Relaxed structures: MgAu5Al

In MgAu5Al, one Au atom in 20 (12-fold site) was replaced by Cu, Ag or In. All runs used one cell of 28 atoms, in which the atoms and the lattice relaxed.

MgAu5Al (P4/mmm), relaxed in r2SCAN+SOC:
{"group": "P4/mmm", "cell": {"a": 4.199, "c": 6.991}, "sites": [["Al", "1d", 0.5, 0.5, 0.5], ["Au", "1c", 0.5, 0.5, 0], ["Au", "4i", 0, 0.5, 0.2845], ["Mg", "1a", 0, 0, 0]]}

MgAu5Al (P4/mmm), relaxed in HSE06:
{"group": "P4/mmm", "cell": {"a": 4.243, "c": 6.958}, "sites": [["Al", "1d", 0.5, 0.5, 0.5], ["Au", "1c", 0.5, 0.5, 0], ["Au", "4i", 0, 0.5, 0.2851], ["Mg", "1a", 0, 0, 0]]}

Cu substituting for Au (12-fold site) in MgAu5Al (P4/mmm), 1 in 20, relaxed in r2SCAN:
{"group": "I4/mmm", "cell": {"a": 8.437, "c": 13.85}, "sites": [["Al", "4d", 0, 0.5, 0.25], ["Al", "4e", 0, 0, 0.2532], ["Au", "2a", 0, 0, 0], ["Au", "4c", 0, 0.5, 0], ["Au", "16n", 0, 0.2467, 0.363], ["Au", "16n", 0, 0.2497, 0.1444], ["Cu", "2b", 0, 0, 0.5], ["Mg", "8h", 0.248, 0.248, 0]]}

Cu substituting for Au (12-fold site) in MgAu5Al (P4/mmm), 1 in 20, relaxed in PBEsol:
{"group": "I4/mmm", "cell": {"a": 8.36, "c": 13.83}, "sites": [["Al", "4d", 0, 0.5, 0.25], ["Al", "4e", 0, 0, 0.2523], ["Au", "2a", 0, 0, 0], ["Au", "4c", 0, 0.5, 0], ["Au", "16n", 0, 0.2468, 0.3627], ["Au", "16n", 0, 0.2499, 0.1435], ["Cu", "2b", 0, 0, 0.5], ["Mg", "8h", 0.2486, 0.2486, 0]]}

Cu substituting for Au (12-fold site) in MgAu5Al (P4/mmm), 1 in 20, relaxed in r2SCAN+SOC:
{"group": "I4/mmm", "cell": {"a": 8.394, "c": 13.853}, "sites": [["Al", "4d", 0, 0.5, 0.25], ["Al", "4e", 0, 0, 0.2529], ["Au", "2a", 0, 0, 0], ["Au", "4c", 0, 0.5, 0], ["Au", "16n", 0, 0.247, 0.3628], ["Au", "16n", 0, 0.2497, 0.144], ["Cu", "2b", 0, 0, 0.5], ["Mg", "8h", 0.2483, 0.2483, 0]]}

Cu substituting for Au (12-fold site) in MgAu5Al (P4/mmm), 1 in 20, relaxed in HSE06:
{"group": "I4/mmm", "cell": {"a": 8.467, "c": 13.849}, "sites": [["Al", "4d", 0, 0.5, 0.25], ["Al", "4e", 0, 0, 0.247], ["Au", "2b", 0, 0, 0.5], ["Au", "4c", 0, 0.5, 0], ["Au", "16n", 0, 0.2473, 0.1379], ["Au", "16n", 0, 0.2496, 0.3558], ["Cu", "2a", 0, 0, 0], ["Mg", "8h", 0.2483, 0.2483, 0.5]]}

Ag substituting for Au (12-fold site) in MgAu5Al (P4/mmm), 1 in 20, relaxed in r2SCAN:
{"group": "I4/mmm", "cell": {"a": 8.441, "c": 13.984}, "sites": [["Ag", "2b", 0, 0, 0.5], ["Al", "4d", 0, 0.5, 0.25], ["Al", "4e", 0, 0, 0.2529], ["Au", "2a", 0, 0, 0], ["Au", "4c", 0, 0.5, 0], ["Au", "16n", 0, 0.2492, 0.1438], ["Au", "16n", 0, 0.2503, 0.3595], ["Mg", "8h", 0.2468, 0.2468, 0]]}

Ag substituting for Au (12-fold site) in MgAu5Al (P4/mmm), 1 in 20, relaxed in PBEsol:
{"group": "I4/mmm", "cell": {"a": 8.368, "c": 13.944}, "sites": [["Ag", "2a", 0, 0, 0], ["Al", "4d", 0, 0.5, 0.25], ["Al", "4e", 0, 0, 0.2479], ["Au", "2b", 0, 0, 0.5], ["Au", "4c", 0, 0.5, 0], ["Au", "16n", 0, 0.2494, 0.357], ["Au", "16n", 0, 0.2501, 0.1406], ["Mg", "8h", 0.2478, 0.2478, 0.5]]}

Ag substituting for Au (12-fold site) in MgAu5Al (P4/mmm), 1 in 20, relaxed in r2SCAN+SOC:
{"group": "I4/mmm", "cell": {"a": 8.402, "c": 13.98}, "sites": [["Ag", "2b", 0, 0, 0.5], ["Al", "4d", 0, 0.5, 0.25], ["Al", "4e", 0, 0, 0.2528], ["Au", "2a", 0, 0, 0], ["Au", "4c", 0, 0.5, 0], ["Au", "16n", 0, 0.2492, 0.1435], ["Au", "16n", 0, 0.2505, 0.3594], ["Mg", "8h", 0.2471, 0.2471, 0]]}

Ag substituting for Au (12-fold site) in MgAu5Al (P4/mmm), 1 in 20, relaxed in HSE06:
{"group": "I4/mmm", "cell": {"a": 8.477, "c": 13.961}, "sites": [["Ag", "2b", 0, 0, 0.5], ["Al", "4d", 0, 0.5, 0.25], ["Al", "4e", 0, 0, 0.2525], ["Au", "2a", 0, 0, 0], ["Au", "4c", 0, 0.5, 0], ["Au", "16n", 0, 0.2492, 0.1436], ["Au", "16n", 0, 0.2504, 0.3587], ["Mg", "8h", 0.2473, 0.2473, 0]]}

In substituting for Au (12-fold site) in MgAu5Al (P4/mmm), 1 in 20, relaxed in r2SCAN:
{"group": "I4/mmm", "cell": {"a": 8.569, "c": 13.717}, "sites": [["Al", "4d", 0, 0.5, 0.25], ["Al", "4e", 0, 0, 0.2526], ["Au", "2a", 0, 0, 0], ["Au", "4c", 0, 0.5, 0], ["Au", "16n", 0, 0.2491, 0.1447], ["Au", "16n", 0, 0.2514, 0.3597], ["In", "2b", 0, 0, 0.5], ["Mg", "8h", 0.2402, 0.2402, 0]]}

In substituting for Au (12-fold site) in MgAu5Al (P4/mmm), 1 in 20, relaxed in PBEsol:
{"group": "I4/mmm", "cell": {"a": 8.506, "c": 13.656}, "sites": [["Al", "4d", 0, 0.5, 0.25], ["Al", "4e", 0, 0, 0.2521], ["Au", "2a", 0, 0, 0], ["Au", "4c", 0, 0.5, 0], ["Au", "16n", 0, 0.2492, 0.1442], ["Au", "16n", 0, 0.2514, 0.3597], ["In", "2b", 0, 0, 0.5], ["Mg", "8h", 0.2409, 0.2409, 0]]}

In substituting for Au (12-fold site) in MgAu5Al (P4/mmm), 1 in 20, relaxed in r2SCAN+SOC:
{"group": "I4/mmm", "cell": {"a": 8.541, "c": 13.68}, "sites": [["Al", "4d", 0, 0.5, 0.25], ["Al", "4e", 0, 0, 0.2527], ["Au", "2a", 0, 0, 0], ["Au", "4c", 0, 0.5, 0], ["Au", "16n", 0, 0.2489, 0.1446], ["Au", "16n", 0, 0.2516, 0.3598], ["In", "2b", 0, 0, 0.5], ["Mg", "8h", 0.2405, 0.2405, 0]]}

In substituting for Au (12-fold site) in MgAu5Al (P4/mmm), 1 in 20, relaxed in HSE06:
{"group": "I4/mmm", "cell": {"a": 8.605, "c": 13.692}, "sites": [["Al", "4d", 0, 0.5, 0.25], ["Al", "4e", 0, 0, 0.2522], ["Au", "2a", 0, 0, 0], ["Au", "4c", 0, 0.5, 0], ["Au", "16n", 0, 0.2491, 0.1448], ["Au", "16n", 0, 0.2513, 0.3594], ["In", "2b", 0, 0, 0.5], ["Mg", "8h", 0.2403, 0.2403, 0]]}
